Relaxed crystal structures

Ca2ScGaO5 (Ima2), relaxed in r2SCAN:
{"group": "Ima2", "cell": {"a": 14.483, "b": 5.78, "c": 5.574}, "sites": [["Ca", "8c", 0.1108, 0.0245, 0], ["Sc", "4a", 0, 0, 0.4837], ["Ga", "4b", 0.25, 0.5669, 0.0193], ["O", "4b", 0.25, 0.6419, 0.3557], ["O", "8c", 0.0208, 0.745, 0.2354], ["O", "8c", 0.145, 0.0875, 0.4411]]}
